Relaxed structures from a DFT study of these cases:
- an O vacancy with added H near the interface of amorphous SiO2 on amorphous InGaZnO4 (model 2)
- an O vacancy near the interface of amorphous SiO2 on amorphous InGaZnO4 (model 2)

They can include metastable forms and reference structures, such as a clean host or a free molecule. Learned potentials proposed many of the starting structures, and made any amorphous part.

A periodic cell (Ga20HIn20O149Si35Zn20, charge +3), relaxed in r2SCAN:
245
Lattice="11 0 0 0 11 0 0 0 26.7144" pbc="T T T"
O 3.465 9.077 0.143
In 10.996 9.111 0.144
O 6.98 1.612 0.225
Zn 8.994 1.201 0.309
O 7.449 4.149 0.365
In 8.525 6.128 0.433
O 6.87 9.564 0.649
O 6.615 6.951 0.76
Zn 5.9 0.237 0.936
Zn 10.973 3.245 0.949
O 9.719 10.581 1.027
Ga 2.543 10.562 1.107
Zn 2.609 7.569 1.237
O 9.64 7.82 1.284
O 3.925 6.281 1.694
O 4.243 0.085 1.764
O 9.488 2.385 1.837
O 1.412 9.223 1.812
Zn 2.548 2.497 1.965
O 1.623 0.896 2.135
O 1.104 4.059 2.19
O 9.18 5.344 2.222
In 8.358 9.335 2.296
Zn 10.56 0.716 2.561
Zn 10.663 6.717 2.567
In 7.934 3.496 2.667
In 5.662 6.701 2.656
O 3.758 3.462 2.936
O 1.491 6.901 2.945
In 2.841 5.29 3.235
O 6.643 2.051 3.386
O 7.463 7.677 3.426
Ga 4.596 10.309 3.454
O 6.425 10.236 3.636
O 8.964 10.851 3.574
O 6.765 5.112 3.654
Ga 1.677 8.64 3.676
O 3.572 8.794 3.675
In 0.108 3.656 4.011
Ga 8.464 6.019 3.99
Zn 4.879 2.439 4.111
O 0.178 1.654 4.266
Zn 1.93 0.852 4.411
O 4.442 6.292 4.436
O 3.897 0.664 4.492
Ga 7.383 0.726 4.478
O 9.154 4.117 4.469
O 10.04 6.825 4.507
O 0.946 10.054 4.636
O 1.607 4.711 5.115
Zn 6.931 8.722 5.122
Zn 10.061 0.066 5.232
Ga 5.722 5.179 5.381
O 1.823 7.809 5.548
Ga 3.741 7.759 5.49
O 4.573 3.679 5.648
O 8.675 1.399 5.682
O 5.087 9.047 5.917
O 6.709 6.767 6.075
O 8.378 9.602 6.067
O 6.22 0.987 6.194
Ga 2.784 3.661 6.202
In 0.234 6.41 6.224
O 2.352 1.844 6.263
O 7.037 4.259 6.423
In 4.362 0.082 6.529
In 9.047 3.296 6.504
Ga 1.121 9.51 6.496
O 4.043 6.683 7.028
O 0.025 10.996 6.955
O 9.546 5.358 7.108
O 2.754 9.876 7.238
Zn 7.899 0.445 7.335
Zn 6.165 2.718 7.295
Ga 7.746 5.833 7.338
Ga 0.9 1.524 7.438
O 10.944 3.09 7.422
O 10.886 8.345 7.444
Zn 5.627 7.781 7.485
Ga 9.058 8.868 7.587
O 2.797 4.154 7.951
O 8.044 2.31 8.159
O 1.093 6.127 8.211
Ga 3.007 6.015 8.381
O 8.193 7.44 8.357
O 4.452 0.651 8.574
Zn 0.183 4.466 8.809
O 8.391 10.162 8.772
Zn 3.368 2.529 8.893
O 5.404 3.089 9.015
O 5.449 8.803 9.013
O 1.704 1.446 9.085
O 7.209 5.261 9.067
In 3.561 9.747 9.183
Ga 0.681 7.845 9.258
O 2.6 7.773 9.535
Ga 8.622 2.724 9.844
O 4.199 5.792 9.811
Ga 8.734 6.182 9.82
Ga 5.671 4.671 9.925
O 0.527 9.603 10.025
Zn 9.842 10.582 10.033
O 9.988 1.52 10.129
O 9.512 4.401 10.16
O 10.335 7.093 10.238
In 7.03 8.944 10.314
In 5.293 1.361 10.447
Ga 0.717 1.978 10.52
O 1.05 3.826 10.772
O 3.689 2.636 10.867
O 7.368 2.166 11.105
Ga 3.708 7.092 11.138
O 3.495 10.616 11.06
O 7.884 7.12 11.178
O 6.104 10.633 11.304
O 8.74 9.742 11.515
Ga 2.74 3.924 11.655
O 5.894 4.744 11.755
O 5.317 7.886 11.835
In 1.577 10.115 11.754
Zn 10.582 4.685 11.913
O 0.91 1.1 12.1
O 2.975 5.693 12.224
In 9.651 7.947 12.257
O 2.717 8.27 12.277
In 7.649 0.402 12.432
Zn 6.909 3.393 12.675
In 4.41 9.656 12.742
In 6.669 6.42 12.766
O 10.777 6.305 12.857
Zn 1.455 7.072 13.175
O 0.314 9.047 13.312
O 2.54 3.436 13.423
O 6.187 1.817 13.459
O 8.057 4.754 13.526
O 10.329 3.484 13.587
O 9.019 0.759 13.828
O 8.131 7.594 13.818
O 2.454 10.472 13.807
In 0.915 2.104 13.885
O 5.627 10.448 14.182
In 3.426 5.092 14.255
O 5.229 6.253 14.399
Si 9.158 4.109 14.548
Si 1.147 9.848 14.495
Si 5.616 0.97 14.728
O 0.177 0.068 14.992
O 2.148 6.509 15.117
Si 9.536 10.993 15.118
O 4.15 1.511 15.175
Si 8.125 8.141 15.333
O 8.936 9.521 15.301
O 8.296 3.032 15.405
O 1.617 2.442 15.733
O 9.828 5.032 15.737
Si 5.271 7.236 15.719
O 4 8.239 15.715
O 6.572 8.15 15.811
O 1.417 8.928 15.793
O 6.595 1.144 16.025
Si 3.153 2.365 16.089
O 3.857 3.943 16.124
Si 2.487 7.768 16.096
Si 7.988 1.845 16.446
O 9.2 0.786 16.479
O 8.844 7.281 16.488
Si 9.31 5.856 17.021
O 5.089 6.183 16.951
Si 4.617 4.708 17.384
O 3.167 1.837 17.614
O 2.46 7.511 17.697
O 8.141 5.092 17.84
O 5.855 3.832 17.871
O 7.981 2.417 17.96
O 10.416 6.206 18.183
O 0.749 0.59 18.397
Si 7.366 3.809 18.435
O 3.566 4.81 18.591
Si 2.013 1.631 18.706
O 1.345 3.031 19.184
Si 2.491 7.896 19.258
O 9.909 9.546 19.365
O 2.984 9.386 19.61
Si 10.868 10.913 19.581
Si 10.892 6.448 19.673
O 0.975 7.606 19.814
O 2.877 1.022 19.938
O 7.401 3.842 20.056
Si 3.749 5.358 20.101
O 3.437 6.926 20.113
O 9.861 0.971 20.314
O 0.236 5.064 20.395
Si 1.301 3.83 20.576
O 5.251 5.244 20.613
Si 2.55 10.597 20.603
O 9.632 7.19 20.75
Si 9.276 8.936 20.729
O 0.947 10.475 20.716
O 2.713 4.502 20.997
O 7.689 8.904 21.077
Si 6.544 4.544 21.219
Si 9.361 0.518 21.791
O 0.911 2.802 21.754
O 7.476 5.758 21.813
O 7.745 0.439 21.903
O 9.806 9.905 21.935
Si 8.898 6.369 22.141
O 3.16 10.624 22.075
O 6.059 3.488 22.325
O 5.58 9.884 22.312
Si 7.167 9.954 22.271
O 9.873 5.211 22.663
O 9.982 1.457 22.931
Si 4.42 10.742 23.051
Si 0.365 2.271 23.161
O 8.989 7.492 23.244
O 5.025 1.224 23.312
Si 5.421 2.762 23.608
O 7.717 9.629 23.774
O 1.355 1.369 24.062
O 0.124 3.555 24.115
Si 10.651 5.063 24.068
O 4.048 3.454 24.173
O 0.838 6.102 24.24
Si 8.807 8.614 24.409
O 3.958 10.097 24.455
O 3.039 7.527 24.721
O 6.569 2.964 24.758
O 10.16 9.172 24.98
H 8.991 4.364 25.362
O 9.558 5.157 25.374
Si 1.984 6.463 25.354
O 5.462 8.242 25.4
Si 3.917 8.752 25.351
O 8.002 7.804 25.622
Si 1.268 1.387 25.694
Si 3.523 3.642 25.698
O 2.74 5.062 25.791
O 10.844 1.978 26.245
O 2.467 2.461 26.221
O 1.537 10.899 26.256
Si 6.444 3.079 26.383
Si 6.636 8.226 26.471
O 1.206 7.152 26.59
O 4.847 3.408 26.654

A periodic cell (Ga20HIn20O149Si35Zn20, charge +3), relaxed in r2SCAN:
245
Lattice="11 0 0 0 11 0 0 0 26.7144" pbc="T T T"
O 3.509 9.102 0.132
In 0.056 9.205 0.146
Zn 8.973 1.209 0.244
O 6.9 1.475 0.196
In 8.914 6.302 0.341
O 7.053 4.036 0.475
H 6.602 4.91 0.469
Zn 10.634 3.588 0.579
O 6.786 6.689 0.682
O 6.838 9.335 0.742
Zn 5.897 0.016 0.894
O 9.689 10.614 1.028
Ga 2.567 10.604 1.132
Zn 2.655 7.594 1.223
O 9.778 7.922 1.362
O 9.408 2.495 1.708
Zn 2.29 2.655 1.735
O 4.032 6.332 1.665
O 4.268 0.076 1.774
O 1.466 9.246 1.823
O 0.932 4.13 1.937
O 1.631 0.928 2.135
O 9.172 5.387 2.176
In 8.414 9.387 2.344
Zn 10.542 0.848 2.479
Zn 10.75 6.707 2.6
In 5.741 6.775 2.655
In 7.932 3.492 2.758
O 3.545 3.425 2.89
O 1.58 6.92 2.926
In 2.928 5.339 3.237
O 6.597 2.087 3.427
O 7.506 7.715 3.418
Ga 4.615 10.334 3.474
O 6.445 10.255 3.646
O 8.963 10.956 3.566
O 6.789 5.149 3.65
Ga 1.707 8.679 3.675
O 3.599 8.817 3.688
In 0.122 3.73 3.829
Zn 4.785 2.476 4.005
Ga 8.499 6.05 3.952
O 0.168 1.74 4.198
Zn 1.931 0.916 4.314
O 9.189 4.16 4.444
O 4.485 6.348 4.417
O 3.901 0.691 4.486
Ga 7.359 0.764 4.511
O 10.076 6.849 4.483
O 0.964 10.1 4.622
O 1.583 4.741 5.058
Zn 6.936 8.754 5.145
Zn 10.102 0.167 5.185
Ga 5.732 5.202 5.375
O 4.534 3.739 5.537
O 1.831 7.839 5.53
Ga 3.754 7.799 5.488
O 8.683 1.452 5.68
O 5.096 9.086 5.927
O 6.716 6.796 6.073
O 8.394 9.627 6.061
O 6.239 0.992 6.219
O 2.348 1.872 6.226
Ga 2.766 3.689 6.152
In 0.259 6.418 6.211
O 7.037 4.275 6.414
In 4.349 0.131 6.523
In 9.094 3.338 6.49
Ga 1.12 9.553 6.479
O 0.023 0.043 6.93
O 4.053 6.71 7.013
O 9.549 5.394 7.076
O 2.753 9.902 7.23
Zn 7.948 0.467 7.335
Zn 6.226 2.719 7.31
Ga 7.751 5.856 7.332
Ga 0.917 1.558 7.425
O 10.965 3.126 7.445
O 10.904 8.371 7.432
Zn 5.635 7.807 7.487
Ga 9.075 8.886 7.579
O 2.83 4.176 7.906
O 8.088 2.34 8.155
O 1.107 6.139 8.201
Ga 3.024 6.031 8.368
O 8.206 7.462 8.357
O 4.455 0.667 8.573
Zn 0.214 4.484 8.841
O 8.415 10.178 8.771
Zn 3.39 2.562 8.873
O 5.428 3.097 9.009
O 5.456 8.809 9.026
O 1.726 1.472 9.069
O 7.224 5.279 9.061
Ga 0.697 7.862 9.246
In 3.567 9.759 9.173
O 2.616 7.781 9.524
O 4.212 5.796 9.803
Ga 8.75 6.197 9.82
Ga 8.642 2.735 9.852
Ga 5.69 4.679 9.923
O 0.551 9.621 10.016
Zn 9.859 10.59 10.04
O 10.005 1.529 10.139
O 9.524 4.417 10.171
O 10.351 7.112 10.229
In 7.05 8.95 10.313
In 5.294 1.363 10.447
Ga 0.74 1.983 10.512
O 3.704 2.659 10.85
O 1.061 3.835 10.771
O 7.382 2.17 11.108
Ga 3.729 7.094 11.134
O 3.512 10.627 11.056
O 7.902 7.125 11.187
O 6.119 10.638 11.305
O 8.755 9.746 11.517
Ga 2.751 3.932 11.656
O 5.918 4.75 11.752
O 5.336 7.884 11.842
In 1.594 10.118 11.754
Zn 10.584 4.68 11.928
O 0.933 1.107 12.094
O 3 5.696 12.229
In 9.666 7.95 12.265
O 2.734 8.275 12.266
In 7.66 0.407 12.438
Zn 6.916 3.392 12.684
In 4.429 9.659 12.735
In 6.688 6.422 12.778
O 10.796 6.307 12.852
Zn 1.479 7.066 13.165
O 0.331 9.046 13.309
O 2.55 3.433 13.42
O 6.19 1.816 13.471
O 8.068 4.749 13.541
O 10.34 3.483 13.603
O 9.029 0.744 13.838
O 8.157 7.583 13.838
O 2.466 10.473 13.805
In 0.926 2.098 13.886
O 5.638 10.441 14.188
In 3.444 5.076 14.265
O 5.245 6.238 14.413
Si 1.163 9.843 14.495
Si 9.165 4.1 14.567
Si 5.625 0.962 14.741
O 0.187 0.056 14.998
O 2.164 6.502 15.103
Si 9.547 10.982 15.131
O 4.159 1.495 15.201
O 8.947 9.511 15.324
O 8.298 3.015 15.409
Si 8.153 8.121 15.358
O 1.622 2.424 15.735
Si 5.289 7.208 15.743
O 9.828 5.009 15.772
O 6.599 8.111 15.839
O 4.02 8.213 15.752
O 1.44 8.919 15.788
O 6.607 1.129 16.036
Si 3.153 2.342 16.112
O 3.851 3.922 16.144
Si 2.497 7.749 16.1
O 9.213 0.781 16.491
Si 7.998 1.836 16.46
O 8.894 7.274 16.514
O 5.103 6.147 16.966
Si 9.3 5.831 17.056
Si 4.612 4.68 17.406
O 3.149 1.81 17.637
O 2.427 7.467 17.694
O 8.083 5.089 17.823
O 5.832 3.785 17.904
O 7.989 2.415 17.972
O 10.374 6.12 18.265
O 0.737 0.566 18.427
Si 7.35 3.796 18.451
O 3.561 4.795 18.61
Si 2.001 1.607 18.738
O 1.347 3.02 19.208
Si 2.463 7.856 19.254
O 9.913 9.489 19.42
O 2.922 9.361 19.581
Si 10.848 10.88 19.601
Si 10.862 6.385 19.75
O 0.968 7.526 19.84
O 2.862 0.985 19.971
O 7.397 3.844 20.074
Si 3.748 5.353 20.116
O 3.446 6.924 20.109
O 9.832 0.945 20.306
O 0.186 5.007 20.51
Si 1.3 3.801 20.614
O 5.254 5.252 20.628
Si 2.517 10.55 20.611
O 0.916 10.452 20.747
O 9.652 7.136 20.844
Si 9.291 8.896 20.799
O 2.705 4.505 21.013
O 7.697 8.88 21.101
Si 6.543 4.547 21.241
Si 9.333 0.532 21.795
O 0.952 2.724 21.756
O 7.716 0.437 21.899
O 7.487 5.742 21.853
O 9.785 9.921 21.983
O 3.121 10.498 22.087
O 6.018 3.494 22.338
Si 8.904 6.323 22.269
O 5.573 9.858 22.262
Si 7.158 9.945 22.264
O 9.93 1.518 22.909
O 9.726 5.167 22.998
Si 4.405 10.683 23.015
O 4.927 1.203 23.21
Si 0.358 2.249 23.163
O 9.004 7.567 23.236
Si 5.314 2.726 23.557
O 7.675 9.65 23.794
O 1.276 1.248 24.044
O 3.933 3.412 24.12
O 0.275 3.537 24.128
O 0.841 6.095 24.24
Si 10.664 4.995 24.321
Si 8.822 8.681 24.398
O 4.066 10.047 24.458
O 3.051 7.52 24.714
O 6.417 2.847 24.761
O 10.149 9.261 25.003
Si 1.972 6.477 25.344
O 5.473 8.089 25.448
Si 3.961 8.708 25.358
Si 3.38 3.597 25.634
O 8.068 7.8 25.609
Si 1.141 1.336 25.668
O 9.941 4.989 25.806
O 2.724 5.066 25.796
O 10.716 1.907 26.185
O 2.287 2.472 26.178
O 1.508 10.884 26.284
Si 6.221 2.853 26.363
Si 6.676 8.043 26.481
O 4.651 3.225 26.623
O 1.23 7.2 26.587

A periodic cell (Ga20HIn20O149Si35Zn20, charge +3), relaxed in r2SCAN:
245
Lattice="11 0 0 0 11 0 0 0 26.7144" pbc="T T T"
O 3.526 9.081 0.141
O 7.02 1.631 0.221
In 0.047 9.121 0.172
Zn 9.07 1.266 0.273
In 8.602 6.05 0.324
O 7.34 4.2 0.42
Zn 10.701 3.639 0.565
H 5.532 6.416 0.623
O 6.424 6.887 0.657
O 6.868 9.508 0.677
Zn 5.96 0.262 0.954
O 9.743 10.613 1.013
Ga 2.588 10.588 1.127
Zn 2.685 7.575 1.22
O 9.642 7.832 1.269
Zn 2.331 2.622 1.72
O 4.118 6.34 1.663
O 4.298 0.076 1.751
O 9.526 2.535 1.773
O 1.473 9.23 1.821
O 0.998 4.141 1.959
O 1.664 0.906 2.156
O 9.134 5.397 2.2
In 8.431 9.376 2.294
Zn 10.585 0.815 2.48
Zn 10.696 6.727 2.524
In 7.876 3.539 2.607
O 3.598 3.414 2.845
O 1.554 6.895 2.881
In 5.611 6.943 2.928
In 2.854 5.278 3.189
O 6.609 2.084 3.354
O 7.488 7.743 3.423
Ga 4.625 10.321 3.444
O 8.973 10.93 3.541
O 3.676 8.742 3.606
O 6.451 10.263 3.638
O 6.732 5.186 3.658
Ga 1.746 8.634 3.659
In 0.035 3.678 3.767
Zn 4.798 2.449 3.983
Ga 8.471 6.022 3.967
O 0.173 1.706 4.216
Zn 1.936 0.894 4.309
O 9.125 4.134 4.422
O 3.904 0.661 4.467
Ga 7.372 0.779 4.465
O 4.359 6.269 4.497
O 10.062 6.832 4.453
O 1.011 10.061 4.604
O 1.54 4.683 5.024
Zn 10.095 0.14 5.17
Zn 6.946 8.791 5.153
Ga 5.713 5.133 5.372
O 4.524 3.671 5.538
O 1.834 7.799 5.505
Ga 3.727 7.76 5.572
O 8.676 1.426 5.66
O 5.088 9.053 5.907
O 6.692 6.763 6.048
Ga 2.738 3.654 6.122
O 8.411 9.621 6.063
O 6.232 0.974 6.192
O 2.352 1.828 6.226
In 0.244 6.374 6.176
O 7.018 4.24 6.419
In 4.338 0.118 6.507
In 9.076 3.313 6.462
Ga 1.116 9.527 6.46
O 0.021 0.013 6.908
O 9.532 5.367 7.056
O 4.059 6.71 7.084
O 2.764 9.84 7.203
Zn 7.939 0.439 7.313
Zn 6.209 2.679 7.31
Ga 7.733 5.827 7.312
Ga 0.902 1.535 7.408
O 10.947 3.1 7.425
O 10.905 8.343 7.411
Zn 5.674 7.785 7.49
Ga 9.081 8.864 7.578
O 2.817 4.148 7.876
O 8.077 2.311 8.138
O 1.089 6.114 8.182
O 8.187 7.439 8.324
Ga 2.999 5.989 8.382
O 4.439 0.644 8.556
Zn 0.173 4.467 8.815
O 8.409 10.154 8.764
Zn 3.372 2.539 8.851
O 5.415 3.071 9.007
O 7.191 5.275 9.048
O 5.458 8.803 9.014
O 1.708 1.447 9.052
Ga 0.683 7.84 9.231
In 3.561 9.729 9.158
O 2.598 7.757 9.53
Ga 8.624 2.715 9.835
O 4.167 5.743 9.826
Ga 8.722 6.186 9.804
Ga 5.67 4.656 9.919
O 0.536 9.601 10.001
Zn 9.85 10.58 10.033
O 9.994 1.518 10.125
O 9.5 4.404 10.148
O 10.325 7.101 10.204
In 7.038 8.949 10.314
In 5.264 1.343 10.444
Ga 0.73 1.974 10.494
O 3.672 2.639 10.831
O 1.045 3.827 10.754
O 3.503 10.608 11.038
O 7.367 2.16 11.098
Ga 3.705 7.079 11.136
O 7.884 7.119 11.171
O 6.104 10.63 11.306
O 8.742 9.741 11.511
Ga 2.738 3.929 11.638
O 5.905 4.736 11.746
In 1.583 10.106 11.736
O 5.316 7.87 11.831
Zn 10.57 4.673 11.906
O 0.918 1.093 12.073
O 2.969 5.69 12.231
In 9.652 7.943 12.249
O 2.72 8.268 12.266
In 7.648 0.406 12.429
Zn 6.912 3.383 12.677
In 4.412 9.648 12.732
O 10.78 6.301 12.83
In 6.673 6.411 12.766
Zn 1.46 7.061 13.168
O 0.319 9.039 13.297
O 2.547 3.418 13.401
O 6.172 1.81 13.458
O 8.061 4.748 13.527
O 10.334 3.487 13.587
O 9.027 0.75 13.817
O 8.143 7.574 13.821
O 2.454 10.472 13.788
In 0.913 2.092 13.86
O 5.617 10.438 14.183
In 3.424 5.067 14.257
O 5.231 6.227 14.4
Si 1.152 9.839 14.479
Si 9.161 4.102 14.554
Si 5.606 0.96 14.731
O 0.177 0.052 14.983
O 2.149 6.498 15.1
Si 9.537 10.981 15.111
O 4.142 1.495 15.194
Si 8.143 8.118 15.34
O 8.927 9.512 15.292
O 8.293 3.013 15.388
O 1.598 2.431 15.709
Si 5.278 7.2 15.728
O 4.011 8.209 15.732
O 9.822 5.011 15.763
O 6.591 8.098 15.825
O 1.433 8.919 15.773
O 6.595 1.132 16.021
Si 3.126 2.344 16.093
O 3.826 3.923 16.135
Si 2.489 7.749 16.09
Si 7.989 1.834 16.44
O 9.2 0.775 16.471
O 8.896 7.282 16.495
Si 9.292 5.838 17.046
O 5.085 6.144 16.954
Si 4.599 4.675 17.393
O 3.106 1.815 17.617
O 2.425 7.479 17.686
O 8.065 5.095 17.794
O 7.989 2.417 17.949
O 5.823 3.776 17.872
O 10.348 6.132 18.274
Si 7.341 3.796 18.421
O 0.698 0.581 18.451
O 3.562 4.789 18.609
Si 1.968 1.624 18.729
O 1.327 3.038 19.209
Si 2.465 7.865 19.247
O 9.903 9.499 19.469
O 2.931 9.37 19.576
Si 10.844 10.886 19.647
Si 10.857 6.397 19.753
O 0.968 7.534 19.83
O 2.853 1.006 19.943
O 7.391 3.841 20.04
Si 3.752 5.358 20.112
O 3.451 6.929 20.095
O 9.841 0.94 20.385
O 0.182 5.021 20.514
Si 1.296 3.814 20.62
O 5.257 5.254 20.628
Si 2.538 10.573 20.595
O 0.941 10.454 20.765
O 9.662 7.144 20.877
Si 9.295 8.899 20.852
O 2.702 4.519 21.009
Si 6.552 4.538 21.219
O 7.705 8.895 21.179
O 0.958 2.738 21.766
O 7.513 5.716 21.832
Si 9.377 0.513 21.882
O 7.761 0.433 22.015
O 9.822 9.897 22.042
O 3.189 10.577 22.047
O 6.05 3.48 22.314
Si 8.918 6.293 22.279
O 5.598 9.866 22.389
Si 7.183 9.946 22.363
O 10.011 1.48 22.99
O 9.762 5.151 23.005
Si 4.415 10.749 23.05
Si 0.424 2.259 23.197
O 5.005 1.236 23.288
O 8.954 7.507 23.285
Si 5.409 2.766 23.599
O 7.715 9.63 23.884
O 1.394 1.3 24.07
O 0.321 3.547 24.153
O 4.03 3.457 24.16
O 0.882 6.091 24.241
Si 10.695 5 24.338
Si 8.825 8.605 24.459
O 3.923 10.148 24.466
O 3.065 7.548 24.699
O 6.546 2.963 24.756
O 10.176 9.144 25.032
Si 2.009 6.484 25.34
O 5.473 8.284 25.323
Si 3.912 8.787 25.327
Si 1.261 1.367 25.696
Si 3.518 3.649 25.685
O 8.001 7.751 25.671
O 9.981 5.012 25.82
O 2.797 5.099 25.817
O 10.843 1.948 26.227
O 2.445 2.482 26.226
O 1.565 10.894 26.286
Si 6.437 3.082 26.375
Si 6.614 8.258 26.414
O 4.832 3.389 26.644
O 1.277 7.195 26.593

A periodic cell (Ga20HIn20O149Si35Zn20, charge +3), relaxed in r2SCAN:
245
Lattice="11 0 0 0 11 0 0 0 26.7144" pbc="T T T"
O 6.972 1.547 0.157
In 0.033 9.116 0.158
O 3.508 9.095 0.151
Zn 9.082 1.212 0.315
O 7.359 4.124 0.442
In 8.619 6.088 0.374
Zn 10.679 3.628 0.613
O 6.687 6.895 0.738
O 6.926 9.52 0.663
Zn 5.947 0.157 0.987
O 9.753 10.586 1.043
Ga 2.569 10.584 1.131
Zn 2.648 7.59 1.25
O 9.674 7.829 1.282
O 3.962 6.285 1.67
O 4.271 0.081 1.773
O 9.511 2.486 1.778
Zn 2.32 2.607 1.817
O 1.447 9.23 1.818
O 0.991 4.115 1.983
O 1.642 0.895 2.162
O 9.179 5.358 2.224
In 8.417 9.329 2.313
Zn 10.58 0.783 2.522
In 5.699 6.701 2.633
Zn 10.686 6.713 2.553
In 7.935 3.499 2.701
O 3.631 3.43 2.846
O 1.513 6.904 2.932
In 2.862 5.302 3.22
O 6.608 2.049 3.342
O 7.475 7.688 3.425
Ga 4.595 10.307 3.467
O 6.425 10.242 3.625
O 8.956 10.899 3.553
O 6.769 5.118 3.652
Ga 1.674 8.648 3.677
O 3.569 8.796 3.674
In 0.074 3.688 3.824
Zn 4.809 2.451 4
Ga 8.472 6.035 3.977
O 0.171 1.706 4.235
Zn 1.926 0.88 4.351
O 4.451 6.309 4.412
O 3.894 0.674 4.479
Ga 7.358 0.741 4.468
O 9.16 4.134 4.462
O 10.049 6.843 4.49
O 0.939 10.071 4.625
O 1.569 4.694 5.043
Zn 6.923 8.732 5.117
Zn 10.075 0.123 5.193
Ga 5.712 5.178 5.366
O 4.534 3.694 5.543
O 1.819 7.815 5.535
Ga 3.741 7.768 5.473
O 8.662 1.423 5.656
O 5.08 9.062 5.908
Ga 2.758 3.658 6.141
O 6.705 6.77 6.067
O 8.367 9.613 6.063
O 6.219 0.983 6.189
O 2.349 1.838 6.243
In 0.239 6.396 6.197
O 7.02 4.255 6.414
In 4.338 0.111 6.513
In 9.071 3.305 6.483
Ga 1.107 9.524 6.481
O 0.007 0.013 6.936
O 4.044 6.691 7.009
O 9.54 5.364 7.098
O 2.74 9.887 7.225
Zn 7.912 0.438 7.308
Zn 6.195 2.7 7.293
Ga 7.735 5.829 7.328
Ga 0.902 1.53 7.424
O 10.943 3.093 7.439
O 10.885 8.348 7.432
Zn 5.626 7.792 7.471
Ga 9.057 8.866 7.572
O 2.818 4.154 7.893
O 8.063 2.308 8.143
O 1.095 6.122 8.19
Ga 3.01 6.006 8.355
O 8.189 7.442 8.351
O 4.448 0.649 8.563
Zn 0.166 4.479 8.806
O 8.394 10.159 8.764
Zn 3.371 2.542 8.864
O 5.412 3.08 9.002
O 5.444 8.791 9.015
O 1.709 1.451 9.071
O 7.204 5.263 9.062
Ga 0.682 7.842 9.238
In 3.557 9.743 9.162
O 2.602 7.768 9.519
Ga 8.622 2.721 9.833
O 4.187 5.774 9.799
Ga 8.732 6.184 9.811
Ga 5.668 4.662 9.918
O 0.532 9.601 10.012
Zn 9.849 10.58 10.018
O 9.985 1.518 10.137
O 9.506 4.402 10.158
O 10.339 7.088 10.225
In 7.042 8.945 10.294
In 5.278 1.348 10.436
Ga 0.719 1.98 10.503
O 3.69 2.648 10.843
O 1.046 3.827 10.768
O 3.503 10.618 11.044
O 7.364 2.166 11.097
Ga 3.708 7.088 11.119
O 7.889 7.122 11.176
O 6.109 10.627 11.302
O 8.747 9.741 11.508
Ga 2.739 3.925 11.644
O 5.895 4.742 11.75
In 1.583 10.114 11.739
O 5.316 7.872 11.833
Zn 10.576 4.683 11.907
O 0.918 1.1 12.084
O 2.976 5.693 12.218
In 9.654 7.945 12.25
O 2.72 8.271 12.258
In 7.66 0.408 12.415
Zn 6.903 3.386 12.673
In 4.421 9.653 12.721
In 6.673 6.417 12.763
O 10.777 6.302 12.851
Zn 1.46 7.067 13.151
O 0.319 9.042 13.303
O 2.551 3.428 13.414
O 6.183 1.806 13.461
O 8.056 4.747 13.53
O 10.333 3.484 13.591
O 9.016 0.755 13.829
O 8.141 7.58 13.827
O 2.456 10.474 13.793
In 0.918 2.099 13.869
In 3.433 5.084 14.245
O 5.611 10.434 14.191
O 5.237 6.237 14.41
Si 1.153 9.844 14.482
Si 9.159 4.103 14.552
Si 5.613 0.957 14.731
O 0.177 0.057 14.986
O 2.155 6.505 15.097
Si 9.538 10.986 15.115
O 4.153 1.504 15.199
Si 8.144 8.125 15.343
O 8.93 9.518 15.304
O 8.293 3.023 15.403
O 1.607 2.425 15.724
Si 5.281 7.212 15.735
O 4.013 8.219 15.743
O 9.826 5.015 15.757
O 6.595 8.108 15.839
O 1.433 8.926 15.781
O 6.6 1.129 16.026
Si 3.138 2.353 16.095
O 3.831 3.936 16.136
Si 2.49 7.755 16.086
Si 7.992 1.835 16.442
O 9.207 0.781 16.48
O 8.9 7.288 16.498
Si 9.301 5.843 17.036
O 5.087 6.158 16.966
Si 4.601 4.687 17.392
O 3.133 1.837 17.628
O 2.423 7.478 17.684
O 8.077 5.102 17.796
O 5.825 3.792 17.882
O 7.984 2.418 17.956
O 10.364 6.132 18.262
O 0.719 0.596 18.433
Si 7.348 3.806 18.412
O 3.569 4.793 18.618
Si 1.987 1.637 18.728
O 1.334 3.046 19.21
Si 2.465 7.87 19.241
O 9.91 9.519 19.439
O 2.923 9.377 19.572
Si 10.845 10.908 19.615
Si 10.856 6.403 19.743
O 0.973 7.533 19.835
O 2.858 1.012 19.954
O 7.396 3.866 20.039
Si 3.74 5.367 20.115
O 3.458 6.941 20.093
O 9.841 0.974 20.342
O 0.165 5.027 20.516
Si 1.283 3.823 20.618
Si 2.524 10.575 20.592
O 5.232 5.245 20.675
O 0.926 10.473 20.748
O 9.656 7.161 20.849
Si 9.297 8.923 20.821
O 2.688 4.532 21.015
O 7.703 8.928 21.125
Si 6.567 4.575 21.207
Si 9.357 0.553 21.831
O 0.948 2.744 21.762
O 7.511 5.749 21.838
O 7.737 0.477 21.96
O 9.803 9.946 22.002
O 3.15 10.545 22.059
O 6.106 3.482 22.327
Si 8.921 6.344 22.277
O 5.593 9.892 22.316
Si 7.181 9.974 22.311
O 9.945 1.546 22.953
O 9.719 5.192 23.041
Si 4.396 10.695 23.034
O 4.947 1.228 23.246
Si 0.386 2.282 23.188
O 8.992 7.6 23.222
Si 5.289 2.758 23.485
O 7.708 9.684 23.829
O 1.333 1.298 24.053
O 4.026 3.495 24.141
O 0.29 3.573 24.136
O 0.874 6.11 24.243
H 7.427 2.784 24.364
Si 10.681 5.03 24.361
Si 8.827 8.672 24.433
O 3.993 10.101 24.466
O 6.538 2.933 24.725
O 3.091 7.539 24.712
O 10.169 9.248 25.002
Si 2.008 6.502 25.344
O 5.505 8.238 25.415
Si 3.962 8.752 25.37
O 8.047 7.789 25.604
Si 1.226 1.365 25.688
Si 3.47 3.65 25.679
O 9.956 5.013 25.832
O 2.77 5.092 25.796
O 10.808 1.959 26.209
O 2.423 2.477 26.179
O 1.552 10.904 26.28
Si 6.412 3.032 26.51
Si 6.689 8.188 26.478
O 4.823 3.334 26.57
O 1.261 7.21 26.583
